Relaxed structures from a DFT study of these cases:
- B2H6 adsorbed on amorphous Si2N2O with 1.7 NH2, 3.4 OH and 3.4 NH per nm²
- the reaction O-H* + B2H6 → O-BH2* + BH3* + H2 (with further changes of bonds) on amorphous Si2N2O with 1.7 NH2, 3.4 OH and 3.4 NH per nm²
- the reaction N-H* + B2H6 → N-B2H5* + H2 on amorphous Si2N2O with 1.7 NH2, 3.4 OH and 3.4 NH per nm²

They can include metastable forms and reference structures, such as a clean host or a free molecule. Learned potentials proposed many of the starting structures, and made any amorphous part.

A slab (B2H30N38O18Si35), relaxed in r2SCAN+rVV10 with the first 43 atoms held:
123
Lattice="10.922 0 0 0.0679 10.7905 0 0 0 30" pbc="T T F"
H 0.708 9.594 6
H 10.115 7.177 6.79
N 0.896 10.101 6.853
H 7.608 5.787 6.981
H 4.85 7.588 7.139
H 3.106 3.447 7.18
H 0.412 4.178 7.15
H 6.426 8.573 7.28
H 3.903 5.499 7.486
H 7.761 3.693 7.649
O 9.733 1.228 7.785
H 4.053 0.94 7.923
N 7.094 8.241 7.956
Si 10.594 10.637 7.956
N 2.712 3.195 8.079
Si 4.576 6.609 8.206
Si 7.427 6.565 8.23
Si 10.137 7.73 8.165
N 9.49 9.339 8.226
N 7.232 0.273 8.261
Si 1.631 9.395 8.302
H 3.095 9.39 8.338
N 7.762 3.068 8.436
Si 1.142 3.917 8.402
H 6.286 0.528 8.525
Si 8.35 1.5 8.583
N 0.922 7.84 8.628
Si 3.59 1.934 8.909
Si 7.85 9.495 8.861
N 6.018 6.035 9.082
N 8.939 6.819 9.06
N 0.775 10.541 9.269
N 3.588 7.161 9.469
O 0.424 2.97 9.571
N 1.164 5.246 9.554
Si 1.85 6.815 9.665
O 4.874 2.335 9.835
O 2.588 1.441 10.069
Si 8.107 3.356 10.133
N 8.503 1.684 10.304
N 9.365 4.446 10.44
Si 9.002 6.091 10.548
Si 0.161 4.258 10.594
Si 1.458 0.439 10.609
N 7.653 9.66 10.609
Si 6.163 5.466 10.729
N 6.687 3.828 10.953
Si 3.831 7.171 11.188
Si 7.766 0.538 11.257
Si 5.566 2.568 11.289
O 10.335 6.61 11.292
N 2.1 7.254 11.347
O 2.449 10.031 11.268
N 7.524 6.309 11.391
O 4.795 5.888 11.497
N 0.435 1.039 11.889
N 6.266 1.111 11.972
O 4.385 8.365 12.145
Si 1.804 8.778 12.068
N 0.133 9.108 12.08
O 4.593 3.36 12.295
N 0.421 4.022 12.321
Si 7.96 9.207 12.312
N 8.796 10.726 12.536
Si 10.424 7.638 12.557
Si 10.465 10.614 12.685
Si 0.833 2.422 12.867
Si 8.01 6.409 13.034
N 8.824 7.915 12.976
N 2.451 2.232 13.337
Si 5.91 0.173 13.442
N 6.624 9.33 13.397
Si 3.688 3.368 13.607
Si 10.744 5.071 13.719
N 0.364 6.739 13.707
N 2.304 8.675 13.72
Si 3.976 8.974 13.658
N 4.299 10.679 13.747
N 8.982 5.154 13.765
O 3.201 4.818 14.115
O 10.89 2.152 14.254
N 6.866 6.452 14.288
O 10.707 10.475 14.318
Si 3.241 1.125 14.421
O 6.594 0.961 14.719
Si 6.443 8.095 14.678
O 6.801 3.686 14.792
Si 1.374 7.668 14.783
N 4.383 2.407 14.878
Si 7.68 5.048 14.979
N 4.774 8.207 14.952
N 0.628 4.561 15.145
Si 0.324 0.89 15.228
Si 6.04 2.36 15.362
H 4.246 7.445 15.377
N 2.003 0.677 15.515
Si 2.259 5.008 15.468
H 10.797 9.099 15.521
H 0.336 3.697 15.571
N 2.36 6.677 15.781
O 0.511 8.481 15.906
O 7.376 8.488 15.972
H 7.524 9.431 16.089
H 2.275 10.756 16.208
H 3.368 3.386 16.466
N 8.042 5.225 16.62
O 10.499 1.01 16.661
H 9.54 1.079 16.654
O 2.826 4.148 16.724
H 2.226 6.918 16.758
H 8.497 6.076 16.919
H 4.419 0.008 16.962
N 6.401 2.299 17.028
H 8.362 4.429 17.151
H 5.356 9.005 17.435
H 6.093 1.504 17.568
H 6.288 3.149 17.564
H 3.331 9.206 17.616
B 4.351 9.82 17.628
H 6.652 10.055 18.626
B 5.68 9.368 18.657
H 4.623 10.116 18.886
H 5.616 8.413 19.359

A slab (B2H30N38O18Si35), relaxed in r2SCAN+rVV10 with the first 43 atoms held:
123
Lattice="10.922 0 0 0.0679 10.7905 0 0 0 30" pbc="T T F"
H 0.708 9.594 6
H 10.115 7.177 6.79
N 0.896 10.101 6.853
H 7.608 5.787 6.981
H 4.85 7.588 7.139
H 3.106 3.447 7.18
H 0.412 4.178 7.15
H 6.426 8.573 7.28
H 3.903 5.499 7.486
H 7.761 3.693 7.649
O 9.733 1.228 7.785
H 4.053 0.94 7.923
N 7.094 8.241 7.956
Si 10.594 10.637 7.956
N 2.712 3.195 8.079
Si 4.576 6.609 8.206
Si 7.427 6.565 8.23
Si 10.137 7.73 8.165
N 9.49 9.339 8.226
N 7.232 0.273 8.261
Si 1.631 9.395 8.302
H 3.095 9.39 8.338
N 7.762 3.068 8.436
Si 1.142 3.917 8.402
H 6.286 0.528 8.525
Si 8.35 1.5 8.583
N 0.922 7.84 8.628
Si 3.59 1.934 8.909
Si 7.85 9.495 8.861
N 6.018 6.035 9.082
N 8.939 6.819 9.06
N 0.775 10.541 9.269
N 3.588 7.161 9.469
O 0.424 2.97 9.571
N 1.164 5.246 9.554
Si 1.85 6.815 9.665
O 4.874 2.335 9.835
O 2.588 1.441 10.069
Si 8.107 3.356 10.133
N 8.503 1.684 10.304
N 9.365 4.446 10.44
Si 9.002 6.091 10.548
Si 0.161 4.258 10.594
Si 1.458 0.44 10.608
N 7.65 9.658 10.614
Si 6.161 5.466 10.728
N 6.686 3.828 10.955
Si 3.833 7.178 11.189
Si 7.763 0.537 11.255
Si 5.565 2.565 11.291
O 10.336 6.607 11.29
N 2.103 7.257 11.347
O 2.45 10.036 11.271
N 7.522 6.31 11.385
O 4.796 5.892 11.498
N 0.43 1.041 11.883
N 6.264 1.107 11.97
O 4.389 8.374 12.145
Si 1.804 8.782 12.067
N 0.133 9.108 12.07
O 4.597 3.359 12.304
N 0.423 4.019 12.32
Si 7.957 9.214 12.327
N 8.796 10.731 12.535
Si 10.424 7.641 12.551
Si 10.464 10.614 12.677
Si 0.831 2.416 12.866
Si 8.003 6.415 13.025
N 8.825 7.916 12.973
N 2.448 2.228 13.33
N 6.636 9.34 13.433
Si 5.923 0.188 13.462
Si 3.677 3.371 13.606
Si 10.749 5.072 13.705
N 8.985 5.155 13.747
N 0.365 6.74 13.7
N 2.305 8.683 13.72
Si 3.98 8.983 13.66
N 4.309 10.689 13.766
O 3.175 4.82 14.106
O 10.891 2.149 14.256
N 6.872 6.45 14.284
O 10.72 10.469 14.304
Si 3.237 1.13 14.429
O 6.604 1.029 14.7
Si 6.443 8.092 14.704
Si 1.37 7.675 14.778
N 4.357 2.426 14.895
O 6.726 3.759 14.883
Si 7.713 5.049 14.97
N 4.771 8.21 14.95
Si 0.318 0.881 15.228
N 0.606 4.573 15.153
Si 6.008 2.379 15.391
H 4.239 7.462 15.392
N 1.998 0.689 15.523
H 0.329 3.686 15.544
Si 2.245 5.014 15.466
H 10.786 9.104 15.506
N 2.349 6.681 15.781
O 0.483 8.47 15.895
O 7.312 8.505 16.033
H 2.208 0.012 16.248
H 3.329 3.372 16.444
H 7.762 7.772 16.467
N 8.289 5.243 16.557
H 9.527 0.888 16.652
O 10.486 0.973 16.655
O 2.82 4.152 16.718
H 9.254 5.526 16.669
H 2.224 6.928 16.757
N 6.332 2.248 17.06
H 8.048 4.542 17.243
H 4.148 0.165 17.339
H 5.373 9.279 17.303
H 6.257 1.331 17.478
H 5.946 2.938 17.689
H 3.383 9.095 17.719
B 4.3 9.852 17.782
B 5.791 9.393 18.545
H 6.669 10.195 18.605
H 5.916 8.306 19.009
H 4.687 9.932 19.034

A slab (B2H30N38O18Si35), relaxed in r2SCAN+rVV10 with the first 43 atoms held:
123
Lattice="10.922 0 0 0.0679 10.7905 0 0 0 30" pbc="T T F"
H 0.708 9.594 6
H 10.115 7.177 6.79
N 0.896 10.101 6.853
H 7.608 5.787 6.981
H 4.85 7.588 7.139
H 3.106 3.447 7.18
H 0.412 4.178 7.15
H 6.426 8.573 7.28
H 3.903 5.499 7.486
H 7.761 3.693 7.649
O 9.733 1.228 7.785
H 4.053 0.94 7.923
N 7.094 8.241 7.956
Si 10.594 10.637 7.956
N 2.712 3.195 8.079
Si 4.576 6.609 8.206
Si 7.427 6.565 8.23
Si 10.137 7.73 8.165
N 9.49 9.339 8.226
N 7.232 0.273 8.261
Si 1.631 9.395 8.302
H 3.095 9.39 8.338
N 7.762 3.068 8.436
Si 1.142 3.917 8.402
H 6.286 0.528 8.525
Si 8.35 1.5 8.583
N 0.922 7.84 8.628
Si 3.59 1.934 8.909
Si 7.85 9.495 8.861
N 6.018 6.035 9.082
N 8.939 6.819 9.06
N 0.775 10.541 9.269
N 3.588 7.161 9.469
O 0.424 2.97 9.571
N 1.164 5.246 9.554
Si 1.85 6.815 9.665
O 4.874 2.335 9.835
O 2.588 1.441 10.069
Si 8.107 3.356 10.133
N 8.503 1.684 10.304
N 9.365 4.446 10.44
Si 9.002 6.091 10.548
Si 0.161 4.258 10.594
Si 1.458 0.439 10.609
N 7.653 9.66 10.609
Si 6.163 5.467 10.729
N 6.687 3.828 10.953
Si 3.831 7.171 11.188
Si 7.766 0.539 11.257
Si 5.566 2.568 11.289
O 10.334 6.61 11.293
N 2.1 7.254 11.347
O 2.449 10.031 11.268
N 7.524 6.309 11.391
O 4.795 5.888 11.497
N 0.435 1.039 11.889
N 6.266 1.111 11.972
O 4.385 8.365 12.145
Si 1.803 8.778 12.068
N 0.133 9.108 12.08
O 4.592 3.361 12.295
N 0.421 4.022 12.321
Si 7.96 9.207 12.312
N 8.796 10.726 12.536
Si 10.424 7.638 12.558
Si 10.465 10.614 12.685
Si 0.833 2.422 12.867
Si 8.01 6.409 13.034
N 8.824 7.916 12.976
N 2.45 2.233 13.337
Si 5.91 0.173 13.442
N 6.624 9.329 13.397
Si 3.688 3.368 13.607
Si 10.744 5.07 13.719
N 0.363 6.739 13.708
N 2.304 8.675 13.72
Si 3.975 8.974 13.658
N 4.299 10.679 13.747
N 8.982 5.153 13.764
O 3.201 4.818 14.115
O 10.889 2.152 14.253
N 6.867 6.452 14.288
O 10.707 10.475 14.318
Si 3.241 1.125 14.421
O 6.593 0.96 14.719
Si 6.442 8.094 14.678
O 6.802 3.685 14.792
Si 1.374 7.668 14.783
N 4.383 2.407 14.878
Si 7.68 5.048 14.979
N 4.773 8.206 14.951
N 0.628 4.561 15.145
Si 0.323 0.89 15.227
Si 6.04 2.359 15.362
H 4.246 7.443 15.376
N 2.003 0.677 15.515
Si 2.259 5.008 15.469
H 10.797 9.099 15.518
H 0.335 3.697 15.571
N 2.359 6.677 15.782
O 0.51 8.482 15.906
O 7.374 8.486 15.974
H 7.513 9.429 16.099
H 2.272 10.752 16.205
H 3.369 3.387 16.466
N 8.044 5.225 16.619
O 10.499 1.012 16.66
H 9.539 1.078 16.653
O 2.826 4.148 16.724
H 2.225 6.918 16.758
H 8.502 6.076 16.915
H 4.518 10.77 16.912
N 6.401 2.298 17.029
H 8.367 4.429 17.149
H 5.353 8.984 17.467
H 6.091 1.504 17.569
H 6.288 3.148 17.563
H 3.326 9.22 17.603
B 4.354 9.819 17.61
H 6.641 10.055 18.644
B 5.656 9.387 18.681
H 4.608 10.159 18.862
H 5.563 8.46 19.417

A slab (B2H30N38O18Si35), relaxed in r2SCAN+rVV10 with the first 43 atoms held:
123
Lattice="10.922 0 0 0.0679 10.7905 0 0 0 30" pbc="T T F"
H 0.708 9.594 6
H 10.115 7.177 6.79
N 0.896 10.101 6.853
H 7.608 5.787 6.981
H 4.85 7.588 7.139
H 3.106 3.447 7.18
H 0.412 4.178 7.15
H 6.426 8.573 7.28
H 3.903 5.499 7.486
H 7.761 3.693 7.649
O 9.733 1.228 7.785
H 4.053 0.94 7.923
N 7.094 8.241 7.956
Si 10.594 10.637 7.956
N 2.712 3.195 8.079
Si 4.576 6.609 8.206
Si 7.427 6.565 8.23
Si 10.137 7.73 8.165
N 9.49 9.339 8.226
N 7.232 0.273 8.261
Si 1.631 9.395 8.302
H 3.095 9.39 8.338
N 7.762 3.068 8.436
Si 1.142 3.917 8.402
H 6.286 0.528 8.525
Si 8.35 1.5 8.583
N 0.922 7.84 8.628
Si 3.59 1.934 8.909
Si 7.85 9.495 8.861
N 6.018 6.035 9.082
N 8.939 6.819 9.06
N 0.775 10.541 9.269
N 3.588 7.161 9.469
O 0.424 2.97 9.571
N 1.164 5.246 9.554
Si 1.85 6.815 9.665
O 4.874 2.335 9.835
O 2.588 1.441 10.069
Si 8.107 3.356 10.133
N 8.503 1.684 10.304
N 9.365 4.446 10.44
Si 9.002 6.091 10.548
Si 0.161 4.258 10.594
Si 1.458 0.44 10.608
N 7.65 9.657 10.613
Si 6.161 5.465 10.728
N 6.686 3.828 10.954
Si 3.833 7.178 11.189
Si 7.763 0.537 11.255
Si 5.566 2.565 11.291
O 10.336 6.607 11.291
N 2.102 7.257 11.347
O 2.45 10.035 11.27
N 7.522 6.31 11.384
O 4.795 5.891 11.497
N 0.43 1.041 11.883
N 6.264 1.107 11.97
O 4.389 8.373 12.146
Si 1.804 8.782 12.067
N 0.133 9.108 12.071
O 4.596 3.359 12.302
N 0.422 4.019 12.321
Si 7.957 9.214 12.327
N 8.796 10.731 12.535
Si 10.423 7.641 12.552
Si 10.464 10.614 12.678
Si 0.831 2.416 12.867
Si 8 6.415 13.024
N 8.823 7.916 12.973
N 2.448 2.228 13.331
N 6.636 9.342 13.435
Si 5.923 0.19 13.463
Si 3.677 3.372 13.605
Si 10.748 5.072 13.705
N 8.983 5.156 13.748
N 0.364 6.741 13.701
N 2.306 8.683 13.72
Si 3.981 8.984 13.661
N 4.309 10.69 13.762
O 3.175 4.821 14.104
O 10.892 2.149 14.257
N 6.866 6.449 14.278
O 10.717 10.468 14.305
Si 3.237 1.131 14.428
O 6.605 1.032 14.699
Si 6.443 8.091 14.704
Si 1.372 7.675 14.778
N 4.358 2.427 14.894
O 6.726 3.762 14.897
Si 7.712 5.054 14.972
N 4.772 8.214 14.953
Si 0.318 0.879 15.229
N 0.605 4.573 15.153
Si 6.008 2.379 15.395
H 4.239 7.465 15.393
N 1.998 0.687 15.522
H 0.331 3.684 15.539
Si 2.245 5.013 15.465
H 10.785 9.1 15.511
N 2.35 6.68 15.78
O 0.486 8.47 15.897
O 7.316 8.491 16.034
H 2.208 0 16.237
H 3.334 3.372 16.438
H 7.779 7.752 16.446
N 8.295 5.271 16.554
H 9.531 0.873 16.66
O 10.488 0.97 16.657
O 2.82 4.149 16.714
H 9.269 5.526 16.654
H 2.223 6.926 16.756
N 6.326 2.242 17.064
H 4.225 0.082 17.188
H 8.035 4.6 17.263
H 5.447 9.208 17.397
H 6.245 1.326 17.483
H 5.952 2.936 17.695
H 3.42 9.055 17.667
B 4.335 9.812 17.729
B 5.752 9.433 18.657
H 6.629 10.236 18.711
H 4.617 10.007 19
H 5.836 8.391 19.223

A slab (B2H30N38O18Si35), relaxed in r2SCAN+rVV10 with the first 43 atoms held:
123
Lattice="10.922 0 0 0.0679 10.7905 0 0 0 30" pbc="T T F"
H 0.708 9.594 6
H 10.115 7.177 6.79
N 0.896 10.101 6.853
H 7.608 5.787 6.981
H 4.85 7.588 7.139
H 3.106 3.447 7.18
H 0.412 4.178 7.15
H 6.426 8.573 7.28
H 3.903 5.499 7.486
H 7.761 3.693 7.649
O 9.733 1.228 7.785
H 4.053 0.94 7.923
N 7.094 8.241 7.956
Si 10.594 10.637 7.956
N 2.712 3.195 8.079
Si 4.576 6.609 8.206
Si 7.427 6.565 8.23
Si 10.137 7.73 8.165
N 9.49 9.339 8.226
N 7.232 0.273 8.261
Si 1.631 9.395 8.302
H 3.095 9.39 8.338
N 7.762 3.068 8.436
Si 1.142 3.917 8.402
H 6.286 0.528 8.525
Si 8.35 1.5 8.583
N 0.922 7.84 8.628
Si 3.59 1.934 8.909
Si 7.85 9.495 8.861
N 6.018 6.035 9.082
N 8.939 6.819 9.06
N 0.775 10.541 9.269
N 3.588 7.161 9.469
O 0.424 2.97 9.571
N 1.164 5.246 9.554
Si 1.85 6.815 9.665
O 4.874 2.335 9.835
O 2.588 1.441 10.069
Si 8.107 3.356 10.133
N 8.503 1.684 10.304
N 9.365 4.446 10.44
Si 9.002 6.091 10.548
Si 0.161 4.258 10.594
Si 1.458 0.441 10.607
N 7.65 9.66 10.615
Si 6.162 5.467 10.729
N 6.686 3.829 10.955
Si 3.834 7.178 11.188
Si 7.763 0.539 11.257
Si 5.565 2.566 11.291
O 10.338 6.607 11.286
N 2.103 7.259 11.346
O 2.452 10.038 11.271
N 7.522 6.313 11.388
O 4.797 5.893 11.5
N 0.43 1.041 11.882
N 6.264 1.109 11.975
O 4.389 8.377 12.141
Si 1.806 8.783 12.066
N 0.135 9.109 12.065
O 4.591 3.358 12.299
N 0.424 4.015 12.32
Si 7.959 9.217 12.328
Si 10.427 7.641 12.545
N 8.798 10.734 12.537
Si 10.466 10.614 12.676
Si 0.832 2.413 12.868
Si 8.006 6.424 13.028
N 8.83 7.921 12.97
N 2.45 2.219 13.333
N 6.639 9.343 13.436
Si 5.927 0.188 13.468
Si 3.676 3.367 13.604
Si 10.748 5.072 13.701
N 8.987 5.158 13.739
N 0.368 6.738 13.693
N 2.304 8.683 13.718
Si 3.98 8.978 13.659
N 4.314 10.683 13.777
O 3.171 4.814 14.102
O 10.899 2.143 14.262
N 6.887 6.464 14.297
O 10.729 10.465 14.301
Si 3.241 1.127 14.432
O 6.606 1.029 14.708
Si 6.444 8.102 14.713
O 6.719 3.763 14.815
Si 1.369 7.67 14.773
N 4.361 2.423 14.893
N 4.766 8.191 14.943
Si 7.713 5.044 14.959
N 0.601 4.57 15.149
Si 0.326 0.872 15.231
H 4.245 7.413 15.346
Si 6.018 2.396 15.371
N 2.008 0.681 15.533
H 0.318 3.685 15.541
Si 2.24 5.007 15.462
H 10.776 9.093 15.495
N 2.346 6.673 15.771
O 0.474 8.463 15.888
O 7.302 8.554 16.033
H 2.28 10.778 16.245
H 3.33 3.37 16.444
H 7.694 7.833 16.535
H 9.531 0.858 16.643
N 8.26 5.171 16.56
O 10.488 0.957 16.656
O 2.814 4.147 16.715
H 9.202 5.509 16.707
H 2.25 6.93 16.747
N 6.374 2.338 17.04
H 8.06 4.4 17.183
H 4.683 9.425 17.188
H 6.28 1.446 17.504
H 5.976 3.056 17.63
H 2.722 8.944 17.606
H 4.163 0.516 17.862
B 3.838 8.831 18.004
B 4.762 10.287 18.175
H 4.292 7.77 18.294
H 5.88 10.268 18.583
H 4.002 9.65 19.029

A slab (B2H30N38O18Si35), relaxed in r2SCAN+rVV10 with the first 43 atoms held:
123
Lattice="10.922 0 0 0.0679 10.7905 0 0 0 30" pbc="T T F"
H 0.708 9.594 6
H 10.115 7.177 6.79
N 0.896 10.101 6.853
H 7.608 5.787 6.981
H 4.85 7.588 7.139
H 3.106 3.447 7.18
H 0.412 4.178 7.15
H 6.426 8.573 7.28
H 3.903 5.499 7.486
H 7.761 3.693 7.649
O 9.733 1.228 7.785
H 4.053 0.94 7.923
N 7.094 8.241 7.956
Si 10.594 10.637 7.956
N 2.712 3.195 8.079
Si 4.576 6.609 8.206
Si 7.427 6.565 8.23
Si 10.137 7.73 8.165
N 9.49 9.339 8.226
N 7.232 0.273 8.261
Si 1.631 9.395 8.302
H 3.095 9.39 8.338
N 7.762 3.068 8.436
Si 1.142 3.917 8.402
H 6.286 0.528 8.525
Si 8.35 1.5 8.583
N 0.922 7.84 8.628
Si 3.59 1.934 8.909
Si 7.85 9.495 8.861
N 6.018 6.035 9.082
N 8.939 6.819 9.06
N 0.775 10.541 9.269
N 3.588 7.161 9.469
O 0.424 2.97 9.571
N 1.164 5.246 9.554
Si 1.85 6.815 9.665
O 4.874 2.335 9.835
O 2.588 1.441 10.069
Si 8.107 3.356 10.133
N 8.503 1.684 10.304
N 9.365 4.446 10.44
Si 9.002 6.091 10.548
Si 0.161 4.258 10.594
Si 1.458 0.44 10.607
N 7.651 9.656 10.614
Si 6.161 5.466 10.728
N 6.686 3.828 10.955
Si 3.834 7.179 11.188
Si 7.764 0.536 11.254
Si 5.567 2.564 11.291
O 10.337 6.607 11.29
N 2.103 7.257 11.347
O 2.45 10.035 11.269
N 7.522 6.31 11.384
O 4.795 5.892 11.498
N 0.433 1.042 11.886
N 6.264 1.105 11.964
O 4.39 8.377 12.141
Si 1.805 8.782 12.066
N 0.133 9.109 12.07
O 4.602 3.361 12.307
N 0.422 4.018 12.322
Si 7.955 9.213 12.33
Si 10.421 7.641 12.549
N 8.797 10.73 12.536
Si 10.465 10.614 12.678
Si 0.836 2.416 12.868
Si 7.996 6.414 13.026
N 8.823 7.914 12.975
N 2.453 2.232 13.335
N 6.635 9.338 13.437
Si 5.926 0.187 13.458
Si 3.683 3.375 13.61
Si 10.744 5.074 13.702
N 8.981 5.153 13.747
N 0.362 6.741 13.699
N 2.307 8.683 13.718
Si 3.984 8.983 13.659
N 4.311 10.692 13.759
O 3.173 4.82 14.114
O 10.905 2.149 14.265
N 6.865 6.449 14.281
O 10.726 10.471 14.305
Si 3.247 1.133 14.425
O 6.61 1.038 14.683
Si 6.437 8.091 14.721
Si 1.369 7.676 14.772
N 4.365 2.431 14.897
O 6.749 3.763 14.95
Si 7.722 5.066 14.986
N 4.767 8.215 14.951
Si 0.332 0.877 15.232
N 0.594 4.576 15.156
Si 6.016 2.373 15.404
H 4.236 7.482 15.414
N 2.016 0.678 15.525
H 0.329 3.677 15.526
Si 2.235 5.014 15.467
H 10.79 9.109 15.505
N 2.338 6.681 15.783
O 0.487 8.475 15.893
O 7.302 8.469 16.06
H 2.284 10.752 16.215
H 7.876 7.759 16.372
H 3.338 3.386 16.45
N 8.371 5.335 16.538
H 9.373 5.474 16.586
H 5.299 5.708 16.647
H 9.542 0.903 16.655
O 10.502 0.967 16.66
O 2.794 4.144 16.724
H 2.2 6.934 16.754
N 6.313 2.167 17.067
H 8.052 4.777 17.316
H 6.198 1.245 17.461
H 6.031 2.875 17.728
B 5.36 5.795 17.832
H 5.811 6.991 18.14
H 4.037 7.967 18.057
H 4.148 5.952 18.308
H 5.926 4.975 18.486
B 4.614 7.128 18.671
H 4.704 7.167 19.855

A slab (H24N38O18Si35), relaxed in r2SCAN+rVV10 with the first 43 atoms held:
115
Lattice="10.922 0 0 0.0679 10.7905 0 0 0 30" pbc="T T F"
H 0.708 9.594 6
H 10.115 7.177 6.79
N 0.896 10.101 6.853
H 7.608 5.787 6.981
H 4.85 7.588 7.139
H 3.106 3.447 7.18
H 0.412 4.178 7.15
H 6.426 8.573 7.28
H 3.903 5.499 7.486
H 7.761 3.693 7.649
O 9.733 1.228 7.785
H 4.053 0.94 7.923
N 7.094 8.241 7.956
Si 10.594 10.637 7.956
N 2.712 3.195 8.079
Si 4.576 6.609 8.206
Si 7.427 6.565 8.23
Si 10.137 7.73 8.165
N 9.49 9.339 8.226
N 7.232 0.273 8.261
Si 1.631 9.395 8.302
H 3.095 9.39 8.338
N 7.762 3.068 8.436
Si 1.142 3.917 8.402
H 6.286 0.528 8.525
Si 8.35 1.5 8.583
N 0.922 7.84 8.628
Si 3.59 1.934 8.909
Si 7.85 9.495 8.861
N 6.018 6.035 9.082
N 8.939 6.819 9.06
N 0.775 10.541 9.269
N 3.588 7.161 9.469
O 0.424 2.97 9.571
N 1.164 5.246 9.554
Si 1.85 6.815 9.665
O 4.874 2.335 9.835
O 2.588 1.441 10.069
Si 8.107 3.356 10.133
N 8.503 1.684 10.304
N 9.365 4.446 10.44
Si 9.002 6.091 10.548
Si 0.161 4.258 10.594
Si 1.458 0.439 10.609
N 7.653 9.66 10.609
Si 6.164 5.467 10.73
N 6.687 3.829 10.953
Si 3.831 7.171 11.188
Si 7.768 0.538 11.257
Si 5.567 2.568 11.288
O 10.336 6.609 11.291
N 2.1 7.254 11.347
O 2.449 10.032 11.268
N 7.524 6.309 11.393
O 4.795 5.887 11.497
N 0.434 1.039 11.889
N 6.268 1.113 11.972
O 4.386 8.366 12.143
Si 1.805 8.778 12.068
N 0.135 9.108 12.077
O 4.591 3.362 12.291
N 0.419 4.021 12.322
Si 7.959 9.207 12.314
N 8.797 10.726 12.537
Si 10.425 7.638 12.555
Si 10.465 10.613 12.684
Si 0.831 2.421 12.867
Si 8.009 6.411 13.037
N 8.825 7.916 12.974
N 2.45 2.234 13.332
Si 5.913 0.172 13.441
N 6.624 9.33 13.399
Si 3.685 3.371 13.601
Si 10.742 5.072 13.719
N 0.363 6.741 13.707
N 2.307 8.675 13.719
Si 3.981 8.971 13.658
N 4.301 10.68 13.742
N 8.981 5.154 13.766
O 3.198 4.82 14.111
O 10.899 2.148 14.26
N 6.87 6.456 14.294
O 10.713 10.471 14.315
Si 3.244 1.125 14.408
O 6.592 0.962 14.72
Si 6.444 8.099 14.693
O 6.806 3.687 14.803
Si 1.376 7.668 14.781
N 4.382 2.409 14.87
Si 7.683 5.053 14.985
N 4.776 8.216 14.954
N 0.627 4.562 15.144
Si 0.333 0.881 15.227
Si 6.036 2.362 15.358
H 4.25 7.47 15.408
N 2.017 0.666 15.512
Si 2.258 5.009 15.465
H 10.786 9.084 15.531
H 0.336 3.696 15.568
N 2.359 6.677 15.783
O 0.518 8.483 15.909
O 7.397 8.485 15.971
H 7.467 9.428 16.144
H 2.278 10.712 16.173
H 3.37 3.387 16.456
N 8.05 5.224 16.624
O 10.513 0.998 16.663
H 9.554 1.062 16.653
O 2.827 4.146 16.718
H 2.21 6.911 16.759
H 8.502 6.076 16.926
N 6.37 2.291 17.032
H 8.369 4.428 17.154
H 6.036 1.502 17.566
H 6.25 3.14 17.567

A slab (H24N38O18Si35), relaxed in r2SCAN+rVV10 with the first 43 atoms held:
115
Lattice="10.922 0 0 0.0679 10.7905 0 0 0 30" pbc="T T F"
H 0.708 9.594 6
H 10.115 7.177 6.79
N 0.896 10.101 6.853
H 7.608 5.787 6.981
H 4.85 7.588 7.139
H 3.106 3.447 7.18
H 0.412 4.178 7.15
H 6.426 8.573 7.28
H 3.903 5.499 7.486
H 7.761 3.693 7.649
O 9.733 1.228 7.785
H 4.053 0.94 7.923
N 7.094 8.241 7.956
Si 10.594 10.637 7.956
N 2.712 3.195 8.079
Si 4.576 6.609 8.206
Si 7.427 6.565 8.23
Si 10.137 7.73 8.165
N 9.49 9.339 8.226
N 7.232 0.273 8.261
Si 1.631 9.395 8.302
H 3.095 9.39 8.338
N 7.762 3.068 8.436
Si 1.142 3.917 8.402
H 6.286 0.528 8.525
Si 8.35 1.5 8.583
N 0.922 7.84 8.628
Si 3.59 1.934 8.909
Si 7.85 9.495 8.861
N 6.018 6.035 9.082
N 8.939 6.819 9.06
N 0.775 10.541 9.269
N 3.588 7.161 9.469
O 0.424 2.97 9.571
N 1.164 5.246 9.554
Si 1.85 6.815 9.665
O 4.874 2.335 9.835
O 2.588 1.441 10.069
Si 8.107 3.356 10.133
N 8.503 1.684 10.304
N 9.365 4.446 10.44
Si 9.002 6.091 10.548
Si 0.161 4.258 10.594
Si 1.458 0.44 10.608
N 7.652 9.656 10.613
Si 6.162 5.466 10.729
N 6.686 3.828 10.954
Si 3.834 7.177 11.188
Si 7.765 0.536 11.253
Si 5.567 2.564 11.289
O 10.337 6.606 11.29
N 2.103 7.257 11.347
O 2.45 10.036 11.27
N 7.522 6.309 11.388
O 4.795 5.891 11.498
N 0.431 1.041 11.885
N 6.265 1.105 11.963
O 4.39 8.375 12.142
Si 1.806 8.781 12.067
N 0.135 9.108 12.07
O 4.601 3.359 12.304
N 0.421 4.018 12.322
Si 7.957 9.213 12.328
Si 10.423 7.641 12.55
N 8.798 10.73 12.534
Si 10.465 10.613 12.677
Si 0.832 2.416 12.867
Si 7.998 6.416 13.031
N 8.824 7.915 12.973
N 2.451 2.23 13.329
N 6.638 9.343 13.434
Si 5.927 0.189 13.456
Si 3.679 3.375 13.603
Si 10.745 5.072 13.707
N 0.363 6.741 13.701
N 2.309 8.681 13.719
Si 3.986 8.98 13.66
N 8.981 5.154 13.753
N 4.313 10.689 13.76
O 3.173 4.822 14.102
O 10.904 2.147 14.264
N 6.872 6.456 14.293
O 10.723 10.467 14.304
Si 3.243 1.13 14.419
O 6.612 1.04 14.682
Si 6.446 8.104 14.719
Si 1.373 7.674 14.774
N 4.359 2.429 14.892
O 6.73 3.767 14.936
N 4.773 8.211 14.95
Si 7.716 5.062 14.987
Si 0.329 0.873 15.229
N 0.603 4.574 15.155
Si 6.007 2.374 15.395
H 4.245 7.467 15.399
N 2.013 0.675 15.52
H 0.329 3.685 15.541
Si 2.244 5.013 15.463
H 10.781 9.093 15.514
N 2.348 6.68 15.782
O 0.493 8.473 15.898
O 7.337 8.525 16.025
H 2.28 10.742 16.202
H 3.337 3.374 16.43
H 7.755 7.785 16.479
N 8.308 5.277 16.566
H 9.543 0.868 16.653
O 10.5 0.962 16.659
O 2.819 4.146 16.711
H 9.277 5.551 16.66
H 2.206 6.919 16.757
N 6.301 2.177 17.064
H 8.065 4.597 17.272
H 6.246 1.24 17.436
H 5.92 2.835 17.727
